Relaxed point defects in ZnAsBa2GaO3 (P21/c)

Each is one defect in a periodic cell, named by the atoms that it adds and removes. Nearby atoms may have rearranged, and its site needn't be the most stable one. Unless it was free, the lattice is the bulk crystal's, which may come from another functional.

One interstitial Zn atom (As16Ba32Ga16O48Zn17, charge +2), loosely relaxed in r2SCAN:
129
Lattice="0 11.8206 0 0.2863 5.9103 -11.618 -17.0798 0 -0.1116" pbc="T T T"
O -4.782 10.16 -11.608
O -4.78 16.067 -11.602
O -11.788 10.656 -11.306
O -11.785 16.565 -11.31
Ga -11.323 6.22 -10.36
Ga -11.321 12.138 -10.367
As -15.314 5.897 -10.279
Ba -2.993 5.98 -10.267
As -1.158 8.854 -10.315
As -15.315 11.847 -10.276
Ba -3.017 11.949 -10.284
O -9.464 6.093 -10.17
Ba -13.562 8.953 -10.213
Ba -9.77 9.07 -10.249
O -7.128 9.072 -10.21
O -9.46 12.015 -10.202
As -1.259 14.779 -10.226
Ba -13.567 14.866 -10.218
Ba -9.774 14.993 -10.233
O -7.12 15.006 -10.196
Ba -6.856 6.132 -10.129
Ga -5.276 9.184 -10.081
Ba -6.855 12.013 -10.146
Ga -5.259 15.131 -10.044
O -4.798 13.622 -9.156
O -4.777 7.715 -9.141
Zn -16.833 7.337 -8.893
Zn -16.815 10.337 -8.898
Zn -16.833 16.212 -8.862
O -11.812 7.172 -8.818
O -11.795 13.09 -8.82
Zn 0.203 13.277 -8.764
O -4.831 4.651 -8.678
O -4.832 10.542 -8.701
O -11.852 10.017 -8.399
O -11.842 15.938 -8.408
Ba -2.861 8.826 -7.734
Ga -11.377 8.53 -7.476
Ga -11.379 14.458 -7.468
As -1.311 5.829 -7.359
As -15.429 8.81 -7.375
As -1.323 11.771 -7.356
Ba -3.054 14.621 -7.372
As -15.385 14.706 -7.384
Ba -9.795 5.714 -7.336
Ba -13.628 5.786 -7.312
O -9.517 8.654 -7.304
Ba -6.898 8.671 -7.272
Ba -9.824 11.598 -7.338
O -7.175 11.577 -7.275
Ba -13.627 11.705 -7.31
O -9.515 14.59 -7.286
Ba -6.887 14.598 -7.281
O -7.063 5.857 -7.205
Ga -5.213 5.619 -7.113
Ga -5.318 11.461 -7.14
O -4.534 7.09 -6.247
O -4.86 12.946 -6.22
Zn -16.88 4.373 -5.982
Zn -16.931 10.336 -6.018
Zn -16.907 13.243 -5.991
Zn 0.128 7.309 -5.916
O -11.881 7.596 -5.925
O -11.893 13.524 -5.926
O -4.859 4.228 -5.793
O -4.891 10.045 -5.732
O -11.93 4.762 -5.499
O -11.955 10.682 -5.488
Zn -3.681 8.335 -4.994
Ga -11.457 6.242 -4.566
Ga -11.485 12.173 -4.569
As -15.518 5.923 -4.465
As -1.408 8.813 -4.489
As -15.518 11.777 -4.466
As -1.319 2.879 -4.42
Ba -13.716 3.058 -4.415
Ba -9.928 3.199 -4.432
O -7.272 3.226 -4.444
Ba -2.886 5.589 -4.41
O -9.597 6.108 -4.395
Ba -13.739 8.954 -4.408
Ba -9.986 9.108 -4.421
Ba -3.145 11.962 -4.431
O -9.631 12.07 -4.394
Ba -7.072 12.229 -4.373
Ba -6.995 6.158 -4.347
O -7.433 9.188 -4.302
Ga -5.426 3.342 -4.229
Ga -5.676 9.474 -4.078
O -4.894 7.898 -3.502
O -4.953 1.851 -3.323
Zn -16.956 4.371 -3.021
O -11.95 7.181 -3.017
O -11.987 13.096 -3.016
Zn -16.986 13.249 -3.021
O -4.976 4.71 -2.913
Zn 0.032 7.297 -2.904
Zn 0.056 10.373 -2.885
O -5.008 10.696 -2.847
O -12.012 4.116 -2.598
O -12.031 10.006 -2.589
Ga -11.557 2.632 -1.656
As -15.495 2.89 -1.57
Ga -11.557 8.538 -1.64
As -15.621 8.816 -1.589
O -9.696 2.765 -1.491
Ba -3.238 2.826 -1.511
Ba -9.987 5.702 -1.532
O -7.349 5.731 -1.517
Ba -13.781 5.793 -1.5
As -1.459 5.834 -1.491
Ba -3.216 8.773 -1.523
Ba -9.994 11.622 -1.531
Ba -13.78 11.697 -1.498
O -7.379 11.658 -1.466
As -1.481 11.772 -1.506
Ba -7.099 2.775 -1.441
O -9.705 8.675 -1.444
Ga -5.497 5.587 -1.339
Ba -7.148 8.677 -1.334
Ga -5.536 11.551 -1.278
O -5.005 7.11 -0.496
O -5.04 1.212 -0.371
Zn -17.033 1.424 -0.184
Zn -16.988 4.419 -0.163
O -12.022 1.67 -0.109
O -12.052 7.579 -0.109
Zn -0.032 7.368 -0.014
Zn -0.009 10.322 -0.003

One interstitial Ga atom (As16Ba32Ga17O48Zn16, charge +1), loosely relaxed in r2SCAN:
129
Lattice="0 11.8206 0 0.2863 5.9103 -11.618 -17.0798 0 -0.1116" pbc="T T T"
O -4.904 13.143 -11.648
O -4.761 16.044 -11.508
O -11.815 10.637 -11.326
O -11.79 16.557 -11.319
Ga -11.302 6.202 -10.363
As -1.089 8.875 -10.407
Ga -11.372 12.115 -10.367
As -15.309 5.907 -10.3
Ba -9.738 9.039 -10.271
As -15.28 11.864 -10.296
Ba -2.988 11.924 -10.292
O -9.447 6.047 -10.166
Ba -3.036 5.958 -10.236
Ba -13.545 8.947 -10.22
O -7.116 9.052 -10.248
Ga -5.256 9.225 -10.171
Ba -6.921 11.921 -10.182
O -9.519 11.993 -10.203
Ga -5.226 14.773 -10.202
As -1.243 14.797 -10.213
Ba -13.582 14.879 -10.221
O -7.104 14.876 -10.152
Ba -9.791 14.96 -10.217
Ba -6.778 6.066 -10.095
O -4.742 7.777 -9.182
Zn -16.82 7.361 -8.918
Zn -16.776 10.373 -8.919
O -4.825 10.622 -8.897
Zn -16.838 13.305 -8.871
O -4.801 13.539 -8.915
Zn -16.832 16.259 -8.852
O -11.767 7.189 -8.831
O -11.815 13.104 -8.828
O -4.814 4.652 -8.619
O -11.835 10.031 -8.415
O -11.845 15.944 -8.421
Ba -2.781 8.877 -7.861
Ga -11.343 8.561 -7.471
Ga -11.381 14.468 -7.468
As -1.306 5.87 -7.362
As -15.421 8.836 -7.381
Ba -9.769 11.628 -7.362
Ga -5.187 11.67 -7.355
As -1.286 11.832 -7.381
As -15.377 14.745 -7.373
Ba -9.762 5.742 -7.344
Ba -13.616 5.815 -7.331
O -9.484 8.706 -7.282
Ba -6.78 8.783 -7.282
O -7.091 11.606 -7.322
Ba -13.613 11.709 -7.312
O -9.52 14.617 -7.307
Ba -6.842 14.64 -7.301
Ba -3.064 14.722 -7.34
O -7.036 5.963 -7.182
Ga -5.189 5.666 -7.111
O -4.477 7.184 -6.261
O -4.504 10.233 -6.226
O -4.877 13.043 -6.173
Zn -16.907 4.414 -5.974
Zn -16.922 13.304 -5.979
Zn 0.108 7.346 -5.915
O -11.855 7.593 -5.941
Zn 0.119 10.354 -5.909
O -11.864 13.498 -5.935
O -4.87 4.325 -5.729
O -11.95 4.749 -5.526
O -11.924 10.656 -5.509
Ga -3.939 8.74 -5.219
Ga -11.483 6.22 -4.576
As -1.492 8.841 -4.557
Ga -11.429 12.136 -4.586
Ba -9.89 3.144 -4.451
O -7.276 3.192 -4.459
As -15.509 5.945 -4.48
As -15.538 11.803 -4.48
Ba -3.184 11.959 -4.462
As -1.37 2.948 -4.416
Ba -13.7 3.048 -4.436
O -9.634 6.07 -4.386
Ba -13.731 8.962 -4.435
Ba -9.921 9.066 -4.407
O -9.571 11.999 -4.415
Ba -6.915 11.969 -4.426
Ba -3.041 5.779 -4.341
Ba -7.072 6.03 -4.333
Ga -5.426 3.292 -4.234
O -7.326 9.028 -4.162
Ga -5.559 8.925 -3.68
O -4.97 1.777 -3.334
Zn -16.974 4.391 -3.048
O -11.987 7.18 -3.042
O -11.946 13.079 -3.046
O -5.052 4.614 -2.857
Zn 0.022 7.326 -2.946
Zn 0.029 10.38 -2.923
Zn 0.046 13.279 -2.935
O -5.294 7.338 -2.688
O -5.024 10.511 -2.736
O -12.026 4.1 -2.618
O -12.069 10.012 -2.612
Ga -11.545 2.622 -1.68
As -15.495 2.899 -1.606
Ga -11.628 8.541 -1.649
As -15.633 8.836 -1.622
O -9.692 2.771 -1.508
Ba -7.051 2.83 -1.474
Ba -3.303 2.857 -1.522
Ba -10.018 5.697 -1.524
Ba -13.794 5.785 -1.527
As -1.458 5.882 -1.503
Ba -9.974 11.629 -1.532
Ba -13.776 11.704 -1.516
As -1.499 11.778 -1.524
O -7.418 5.731 -1.411
Ga -5.542 5.868 -1.398
O -9.793 8.678 -1.444
Ba -3.204 8.783 -1.432
O -7.392 11.568 -1.385
Ba -7.308 8.704 -1.232
Ga -5.545 11.482 -1.245
O -5.041 1.17 -0.381
Zn -17.015 1.411 -0.236
Zn -16.959 4.453 -0.206
O -12.004 1.652 -0.129
O -5.064 4.32 -0.078
O -12.108 7.565 -0.119
Zn -0.019 7.387 -0.012
Zn -0.021 10.338 -0.022

O in place of one As atom (As15Ba32Ga16O49Zn16, charge +1), relaxed in r2SCAN:
128
Lattice="0 11.8206 0 0.2863 5.9103 -11.618 -17.0798 0 -0.1116" pbc="T T T"
Zn 0.284 7.306 -11.563
O -4.751 10.131 -11.627
O -4.765 16.04 -11.629
Zn 0.281 16.292 -11.56
O -11.778 10.679 -11.296
O -11.927 16.629 -11.241
Ga -11.315 6.265 -10.367
Ga -11.311 12.166 -10.368
O -15.966 5.86 -10.262
Ba -9.723 9.093 -10.252
Ba -2.998 11.922 -10.251
Ba -3.015 6.011 -10.249
O -9.473 6.094 -10.217
Ba -6.824 6.12 -10.197
As -1.188 8.853 -10.2
Ba -13.536 9.023 -10.205
O -7.11 9.063 -10.25
As -15.32 11.855 -10.247
O -9.456 12.032 -10.2
Ba -6.822 12.035 -10.195
As -1.229 14.806 -10.197
Ba -13.592 14.887 -10.18
Ba -9.746 14.995 -10.249
O -7.117 14.972 -10.245
Ga -5.253 9.191 -10.078
Ga -5.258 15.099 -10.079
O -4.78 7.707 -9.151
O -4.773 13.617 -9.154
Zn -16.86 4.472 -8.874
Zn -16.852 7.289 -8.898
O -11.847 7.189 -8.824
Zn -16.824 10.325 -8.831
O -11.819 13.106 -8.823
O -4.838 4.638 -8.724
O -4.829 10.549 -8.725
Zn 0.203 13.292 -8.719
O -11.844 10.035 -8.396
O -11.866 15.941 -8.387
Ga -11.39 8.546 -7.465
Ga -11.388 14.456 -7.463
As -15.376 8.743 -7.418
As -15.402 14.815 -7.389
Ba -9.809 5.711 -7.342
O -7.185 5.714 -7.339
Ba -13.634 5.794 -7.275
As -1.276 5.881 -7.306
O -9.53 8.655 -7.31
Ba -6.893 8.653 -7.29
Ba -3.067 8.754 -7.347
Ba -9.806 11.628 -7.346
O -7.183 11.62 -7.34
Ba -13.642 11.713 -7.303
As -1.294 11.777 -7.303
O -9.531 14.584 -7.297
Ba -6.898 14.564 -7.293
Ba -3.072 14.661 -7.341
Ga -5.327 5.579 -7.174
Ga -5.325 11.488 -7.174
O -4.844 7.061 -6.249
O -4.847 12.97 -6.246
Zn -16.909 10.315 -5.959
Zn -16.907 4.441 -5.903
O -11.883 7.603 -5.917
O -11.882 13.51 -5.914
O -4.901 4.221 -5.819
Zn 0.142 7.386 -5.806
O -4.9 10.13 -5.82
Zn 0.118 13.316 -5.836
O -11.95 4.769 -5.491
O -11.926 10.663 -5.488
Ga -11.462 6.245 -4.557
Ga -11.459 12.151 -4.561
As -15.469 11.846 -4.491
As -1.367 2.981 -4.384
Ba -13.722 3.061 -4.386
O -7.255 3.148 -4.44
Ba -9.883 3.167 -4.444
As -15.471 5.948 -4.385
Ba -3.138 6.017 -4.446
O -9.605 6.106 -4.394
Ba -6.967 6.117 -4.385
As -1.364 8.9 -4.394
Ba -13.718 8.975 -4.384
Ba -9.879 9.072 -4.445
O -7.255 9.058 -4.44
Ba -3.141 11.924 -4.44
O -9.601 12.024 -4.384
Ba -6.964 12.028 -4.389
Ga -5.397 3.278 -4.27
Ga -5.397 9.188 -4.271
O -4.918 1.795 -3.343
O -4.919 7.704 -3.345
Zn -16.986 4.415 -2.99
O -11.95 7.191 -3.006
Zn -16.973 10.356 -3.03
O -11.958 13.088 -3.006
O -4.973 4.639 -2.916
Zn 0.047 7.415 -2.881
O -4.974 10.548 -2.915
Zn 0.068 13.285 -2.917
O -12.006 4.117 -2.585
O -12.01 10.04 -2.564
Ga -11.528 2.634 -1.658
Ga -11.534 8.544 -1.655
Ba -9.947 11.626 -1.553
Ba -7.035 2.746 -1.488
As -15.528 2.836 -1.467
O -9.672 2.759 -1.491
Ba -3.214 2.845 -1.537
Ba -9.95 5.71 -1.544
O -7.325 5.71 -1.531
Ba -13.788 5.812 -1.475
As -1.441 5.872 -1.483
O -9.678 8.685 -1.479
Ba -7.042 8.653 -1.484
Ba -3.216 8.753 -1.539
As -15.545 8.911 -1.47
O -7.329 11.623 -1.537
Ba -13.792 11.728 -1.496
As -1.421 11.783 -1.472
Ga -5.466 5.579 -1.365
Ga -5.471 11.489 -1.367
O -4.997 1.152 -0.439
O -4.993 7.064 -0.437
O -12.026 1.703 -0.103
Zn -17.044 4.424 -0.116
O -12.034 7.622 -0.094
Zn -0.011 7.389 -0.003

O in place of one Ba atom (As16Ba31Ga16O49Zn16, charge -2), loosely relaxed in r2SCAN:
128
Lattice="0 11.8206 0 0.2863 5.9103 -11.618 -17.0798 0 -0.1116" pbc="T T T"
Zn -16.769 13.317 -11.687
O -4.776 10.169 -11.62
Zn 0.266 10.378 -11.598
O -4.756 16.071 -11.621
O -11.788 16.578 -11.316
O -11.778 10.663 -11.249
As -15.281 6.176 -10.435
Ga -11.286 6.224 -10.383
O -9.414 6.069 -10.312
Ba -2.982 11.985 -10.252
Ga -11.31 12.163 -10.348
Ba -9.729 14.976 -10.275
Ba -2.987 6.039 -10.239
Ba -6.833 6.125 -10.182
As -1.371 9.012 -10.211
Ba -9.757 9.064 -10.232
O -7.102 9.073 -10.242
As -15.356 11.821 -10.187
O -9.443 12.015 -10.197
Ba -6.831 12.036 -10.185
As -1.143 14.927 -10.226
O -7.088 14.976 -10.25
Ba -13.523 8.957 -10.108
Ga -5.239 9.206 -10.07
Ga -5.239 15.122 -10.074
Ba -13.57 15.046 -9.979
O -15.21 4.997 -9.063
O -4.793 7.722 -9.127
O -4.762 13.644 -9.139
O -11.62 7.25 -8.882
Zn 0.182 7.491 -8.815
O -11.795 13.026 -8.765
O -4.832 4.661 -8.713
Zn 0.197 10.348 -8.662
O -4.824 10.572 -8.727
Zn 0.19 13.271 -8.663
O -11.567 15.835 -8.492
Zn 0.188 16.04 -8.431
O -11.871 10.004 -8.317
As -1.252 5.94 -7.357
Ga -11.36 8.496 -7.445
Ga -11.289 14.395 -7.448
Ba -9.952 5.678 -7.321
O -7.195 5.711 -7.327
O -9.488 8.722 -7.306
Ba -6.905 8.662 -7.285
As -15.455 8.821 -7.329
Ba -3.058 8.765 -7.323
Ba -9.81 11.562 -7.328
O -7.161 11.607 -7.341
As -1.412 11.802 -7.309
Ba -6.884 14.581 -7.289
Ba -3.04 14.699 -7.339
Ga -5.338 5.595 -7.161
Ga -5.304 11.501 -7.17
Ba -13.642 11.688 -7.239
O -9.438 14.424 -7.2
As -15.467 14.521 -7.129
O -4.86 7.076 -6.229
O -4.868 12.996 -6.237
Zn -16.848 4.436 -5.889
Zn -16.902 7.35 -5.918
O -11.865 13.5 -5.903
O -4.883 4.238 -5.813
O -11.717 7.64 -5.831
O -4.896 10.143 -5.81
Zn 0.131 10.333 -5.819
Zn 0.057 13.175 -5.712
O -11.69 4.682 -5.425
O -11.938 10.666 -5.448
Ga -11.442 12.156 -4.555
Ba -13.628 3.2 -4.484
Ga -11.413 6.234 -4.548
As -1.417 3.031 -4.404
Ba -9.835 3.131 -4.403
O -7.225 3.18 -4.43
As -15.474 5.922 -4.39
Ba -3.109 6.03 -4.446
Ba -6.976 6.126 -4.383
Ba -13.702 8.878 -4.436
As -1.387 8.91 -4.379
Ba -9.884 9.079 -4.41
O -7.236 9.073 -4.427
As -15.51 11.766 -4.353
Ba -3.137 11.94 -4.444
O -9.58 12.005 -4.382
Ba -6.964 12.033 -4.39
Ga -5.372 3.3 -4.261
O -9.548 6.167 -4.268
Ga -5.381 9.197 -4.26
O -4.939 1.808 -3.323
O -4.917 7.715 -3.321
Zn -16.989 4.439 -2.986
O -11.968 7.146 -2.982
Zn -16.993 7.392 -3.007
Zn -16.979 10.297 -2.953
O -11.913 13.107 -3.014
Zn 0.03 1.494 -2.932
O -4.972 4.667 -2.906
O -4.983 10.564 -2.907
O -11.989 9.994 -2.598
O -12.03 4.129 -2.524
Ga -11.521 2.635 -1.649
Ga -11.544 8.522 -1.642
As -1.558 11.834 -1.555
O -9.655 2.778 -1.492
Ba -7.04 2.772 -1.467
As -15.609 2.869 -1.451
Ba -3.223 2.894 -1.544
Ba -9.968 5.705 -1.522
O -7.317 5.737 -1.518
As -1.472 5.93 -1.483
O -9.674 8.672 -1.48
Ba -7.044 8.678 -1.477
As -15.532 8.811 -1.469
Ba -3.191 8.788 -1.528
Ba -9.959 11.609 -1.531
O -7.317 11.637 -1.537
Ba -13.745 11.695 -1.536
Ga -5.46 5.619 -1.359
Ba -13.799 5.797 -1.411
Ga -5.457 11.522 -1.361
O -5.02 1.187 -0.416
O -5.012 7.107 -0.422
Zn -17.032 10.505 -0.179
O -11.995 1.684 -0.119
O -12.014 7.596 -0.082
Zn -0.292 1.579 -0.047

O in place of one Ba atom (As16Ba31Ga16O49Zn16, charge -4), loosely relaxed in r2SCAN:
128
Lattice="0 11.8206 0 0.2863 5.9103 -11.618 -17.0798 0 -0.1116" pbc="T T T"
O -11.76 7.69 -11.624
O -4.8 10.099 -11.617
Zn 0.258 10.313 -11.606
O -4.85 15.999 -11.578
Zn 0.277 16.221 -11.607
O -11.8 16.595 -11.417
O -11.826 10.663 -11.292
O -9.447 12.16 -10.582
Ga -11.327 6.238 -10.424
Ga -11.292 12.157 -10.396
Ba -9.806 15.043 -10.365
As -15.383 5.908 -10.252
O -9.459 6.109 -10.284
Ba -3.035 11.91 -10.258
Ba -3.046 5.977 -10.237
Ba -6.907 6.126 -10.15
As -1.289 8.856 -10.194
As -15.394 11.83 -10.239
As -1.286 14.777 -10.183
Ba -13.503 14.899 -10.18
O -7.177 14.931 -10.173
Ba -13.604 8.868 -10.147
O -7.119 9.102 -10.14
Ba -9.874 9.155 -10.035
Ga -5.254 9.186 -10.033
Ba -6.986 11.96 -10.009
Ga -5.337 15.078 -9.985
O -4.779 7.673 -9.157
O -4.803 13.573 -9.129
O -11.965 13.11 -9.004
O -11.934 7.027 -8.901
O -4.856 4.632 -8.699
Zn 0.172 7.354 -8.704
Zn 0.181 10.327 -8.695
O -4.674 10.488 -8.698
Zn 0.168 13.273 -8.699
Zn 0.209 16.225 -8.704
O -12.025 9.91 -8.511
O -11.699 15.719 -8.43
Ga -10.965 14.224 -7.517
Ba -9.924 5.881 -7.388
O -7.223 5.862 -7.393
Ba -13.507 11.77 -7.386
O -9.696 12.711 -7.368
Ba -13.506 5.743 -7.326
As -1.341 5.833 -7.284
Ba -3.084 8.669 -7.328
As -15.463 8.827 -7.323
O -6.972 11.502 -7.319
As -1.377 11.763 -7.285
As -15.433 14.728 -7.337
Ba -3.173 14.654 -7.315
Ga -5.425 5.542 -7.156
O -9.531 8.657 -7.228
Ba -6.983 8.755 -7.241
Ba -7.278 14.275 -7.207
Ga -11.34 9.036 -7.087
Ga -5.161 11.449 -7.149
O -9.485 3.469 -6.876
O -4.85 6.997 -6.214
O -4.74 12.919 -6.176
O -11.842 13.461 -5.972
Zn -16.909 4.399 -5.906
O -11.926 7.647 -5.898
Ga -10.54 12.015 -5.886
O -5.039 4.177 -5.791
Zn 0.105 7.349 -5.799
Zn 0.106 10.303 -5.802
O -11.59 10.455 -5.828
Zn 0.1 13.279 -5.835
O -4.804 10.066 -5.747
O -12.035 4.818 -5.398
Ga -11.491 6.306 -4.545
As -15.532 11.819 -4.465
Ba -13.567 2.928 -4.37
As -1.417 2.956 -4.387
Ba -10.03 3.128 -4.367
As -15.484 5.921 -4.439
Ba -3.184 5.953 -4.43
Ba -7.05 6.053 -4.411
O -9.632 6.217 -4.351
As -1.439 8.843 -4.363
Ba -13.711 8.99 -4.417
O -7.203 8.997 -4.389
Ba -9.805 9.082 -4.355
O -9.48 11.904 -4.376
Ba -6.927 11.938 -4.438
Ba -3.12 11.874 -4.387
O -7.311 3.051 -4.299
Ga -5.461 3.226 -4.228
Ga -5.352 9.115 -4.228
O -4.91 1.753 -3.324
O -4.918 7.628 -3.289
O -12.036 7.235 -3.02
Zn 0.072 4.426 -2.915
O -5.001 4.592 -2.884
Zn 0.04 7.351 -2.91
Zn 0.056 10.314 -2.903
O -4.979 10.481 -2.851
Zn 0.037 13.278 -2.907
O -11.977 1.471 -2.806
O -12.104 10.033 -2.66
O -12.031 4.251 -2.529
Ga -11.6 8.586 -1.69
Ba -10.102 11.731 -1.749
Ba -9.989 5.733 -1.551
O -7.344 5.722 -1.588
O -7.37 11.615 -1.556
Ba -13.74 11.801 -1.553
Ga -11.571 2.769 -1.536
Ba -3.262 2.817 -1.523
As -15.592 2.923 -1.537
Ba -13.796 5.822 -1.459
As -1.498 5.854 -1.483
Ba -3.246 8.722 -1.485
As -15.58 8.83 -1.54
O -9.728 8.759 -1.545
As -1.489 11.764 -1.471
Ba -7.135 2.731 -1.431
O -9.692 2.92 -1.356
Ba -7.101 8.611 -1.425
Ga -5.513 5.562 -1.345
Ga -5.532 11.453 -1.334
O -5.023 1.112 -0.42
O -5.025 7.038 -0.416
O -12.103 7.625 -0.185
Zn -0.042 1.462 -0.002
Zn -0.041 7.375 -0.004

O in place of one Zn atom (As16Ba32Ga16O49Zn15, charge +2), relaxed in r2SCAN:
128
Lattice="0 11.8206 0 0.2863 5.9103 -11.618 -17.0798 0 -0.1116" pbc="T T T"
Zn -16.753 13.319 -11.723
O -4.767 10.147 -11.604
O -4.743 16.053 -11.611
Zn 0.205 10.225 -11.424
O -11.78 10.688 -11.3
O -11.767 16.592 -11.312
As -15.485 6.129 -10.503
Ga -11.292 6.269 -10.405
Ga -11.284 12.177 -10.395
Ba -2.944 6.082 -10.252
Ba -9.706 9.092 -10.266
As -15.33 11.81 -10.277
Ba -9.707 15.004 -10.27
Ba -6.799 6.145 -10.181
O -9.439 6.158 -10.244
Ba -13.516 9.016 -10.175
O -7.097 9.072 -10.231
Ba -3.016 11.95 -10.193
O -9.434 12.039 -10.227
Ba -6.814 12.049 -10.183
As -1.217 14.8 -10.186
Ba -13.533 14.912 -10.232
O -7.098 15.01 -10.225
As -1.384 9.06 -9.953
Ga -5.237 9.21 -10.042
Ga -5.241 15.142 -10.048
O -4.776 7.718 -9.119
O -4.771 13.654 -9.124
O -11.804 7.196 -8.85
O -11.788 13.123 -8.855
Zn 0.152 7.454 -8.793
Zn 0.151 4.436 -8.704
O -4.784 4.677 -8.711
O -4.841 10.573 -8.69
Zn 0.204 13.269 -8.722
Zn 0.185 10.415 -8.618
O -11.831 10.024 -8.415
O -11.846 15.961 -8.415
Ga -11.352 8.544 -7.484
Ga -11.367 14.473 -7.494
Ba -9.78 5.713 -7.374
As -15.397 8.825 -7.352
Ba -9.786 11.636 -7.365
Ba -13.594 11.721 -7.351
As -15.361 14.809 -7.449
O -7.167 5.714 -7.339
Ba -13.62 5.831 -7.337
O -9.503 8.666 -7.317
Ba -6.883 8.67 -7.281
Ba -3.095 8.779 -7.265
O -7.191 11.648 -7.325
O -9.515 14.606 -7.309
Ba -6.891 14.59 -7.285
Ba -3.078 14.69 -7.322
Ga -5.31 5.6 -7.166
As -1.271 5.885 -7.239
Ga -5.341 11.514 -7.15
As -1.291 11.871 -7.191
O -4.859 7.074 -6.213
O -4.858 13.003 -6.236
Zn -16.878 13.345 -5.963
Zn -16.843 4.42 -5.948
Zn -16.917 7.41 -5.914
O -11.856 7.589 -5.947
Zn -16.89 10.339 -5.938
O -11.864 13.518 -5.949
O -4.874 4.242 -5.796
O -4.916 10.164 -5.785
O -11.94 4.756 -5.5
O -11.884 10.662 -5.532
Ga -11.438 6.243 -4.591
As -15.319 11.867 -4.554
Ga -11.433 12.149 -4.598
Ba -13.674 3.062 -4.458
Ba -9.849 3.162 -4.478
Ba -9.849 9.083 -4.463
O -7.25 3.17 -4.434
As -15.423 5.903 -4.405
Ba -3.17 6.048 -4.417
O -9.592 6.084 -4.407
Ba -6.969 6.137 -4.379
Ba -13.655 8.959 -4.441
O -7.257 9.071 -4.413
O -9.579 12.042 -4.407
Ba -3.186 11.958 -4.439
Ba -6.963 12.05 -4.376
As -1.224 2.93 -4.265
Ga -5.399 3.309 -4.252
As -1.33 8.942 -4.306
Ga -5.407 9.215 -4.238
O -4.91 1.829 -3.33
O -4.912 7.724 -3.33
Zn -16.762 10.326 -3.11
Zn -16.859 13.107 -3.139
Zn -0.054 4.645 -3.026
O -11.934 7.159 -3.025
Zn -16.972 7.414 -3.007
O -11.94 13.081 -3.046
O -4.972 4.671 -2.902
O -4.969 10.56 -2.891
O -11.95 10.011 -2.623
O -12.195 4.056 -2.527
Ga -11.522 2.606 -1.686
Ga -11.491 8.526 -1.689
Ba -9.939 5.688 -1.556
As -15.458 8.833 -1.565
Ba -9.907 11.606 -1.562
As -1.435 11.588 -1.603
Ba -7.027 2.75 -1.463
O -9.681 2.796 -1.533
Ba -3.224 2.88 -1.493
O -7.338 5.716 -1.522
Ba -13.768 5.852 -1.459
O -9.644 8.664 -1.494
Ba -7.038 8.66 -1.461
Ba -3.261 8.718 -1.486
Ba -13.702 11.654 -1.541
O -7.308 11.652 -1.515
As -1.375 5.853 -1.409
Ga -5.486 5.581 -1.342
Ga -5.453 11.497 -1.34
As -16.468 1.967 -0.72
O -1.154 1.384 -0.608
O -4.956 1.16 -0.427
O -5.003 7.063 -0.417
Zn -17.043 10.27 -0.154
O -12.063 1.7 -0.138
O -12.017 7.611 -0.135
